Relaxed structures: Fm-3m Pd(110) on P-4m2 Ga2AsP(100) [zincblende (110)]

2 cells of Pd(110) on 1 of Ga2AsP(100), with [001] along [010]; the film is strained by +0.9% and +0.4% in the plane and −0.3% along its normal. The learned potential PET-MAD placed the film on the substrate, for up to three pairs of terminations. DFT then relaxed up to 6 Å on each side of the interface, with the rest of the substrate held and the rest of the film rigid, and the same atoms of each slab alone.

The strained slab of Fm-3m Pd(110) alone (Pd18), relaxed in r2SCAN+rVV10:
18
Lattice="3.9122 0 0 0 5.5611 0 0 0 24" pbc="T T F"
Pd 3.883 1.569 6.644
Pd 3.883 4.35 6.645
Pd 1.927 0.178 7.875
Pd 1.927 2.958 7.875
Pd 3.882 1.566 9.289
Pd 3.882 4.347 9.29
Pd 1.926 0.175 10.646
Pd 1.926 2.956 10.646
Pd 3.882 1.566 12.01
Pd 3.882 4.346 12.01
Pd 1.927 0.175 13.347
Pd 1.927 2.956 13.347
Pd 3.884 1.567 14.71
Pd 3.884 4.348 14.71
Pd 1.928 0.174 16.117
Pd 1.928 2.955 16.117
Pd 3.885 1.563 17.37
Pd 3.885 4.344 17.37

The interface (As6Ga12P6Pd18), relaxed in r2SCAN+rVV10:
42
Lattice="3.9122 0 0 0 5.5611 0 0 0 48" pbc="T T F"
As 0 0.17 6.852
Ga 1.956 4.547 7.587
Ga 0.007 1.435 8.974
P 1.962 2.784 9.121
As 0.004 0.038 11.013
Ga 1.96 4.15 11.071
Ga 0 1.439 12.998
P 1.956 2.781 12.998
As 0 0 14.955
Ga 1.956 4.122 14.955
Ga 0 1.439 16.911
P 1.956 2.781 16.911
As 0 0 18.867
Ga 1.956 4.122 18.867
Ga 0 1.439 20.823
P 1.956 2.781 20.823
As 0 0 22.779
Ga 1.956 4.122 22.779
P 1.953 2.761 24.708
Ga 3.909 1.421 24.759
Ga 1.952 4.158 26.599
As 3.907 0.017 26.75
P 1.939 2.896 28.594
Ga 3.899 1.451 28.745
Pd 1.945 1.316 30.32
Pd 1.944 4.18 30.418
Pd 3.901 0.019 31.711
Pd 3.901 2.798 31.697
Pd 1.944 1.429 33.079
Pd 1.944 4.215 33.115
Pd 3.9 0.048 34.458
Pd 3.9 2.819 34.453
Pd 1.944 1.435 35.835
Pd 1.944 4.216 35.835
Pd 3.901 0.045 37.171
Pd 3.901 2.825 37.171
Pd 1.946 1.437 38.534
Pd 1.946 4.217 38.534
Pd 3.903 0.044 39.941
Pd 3.903 2.825 39.941
Pd 1.947 1.433 41.194
Pd 1.947 4.213 41.194
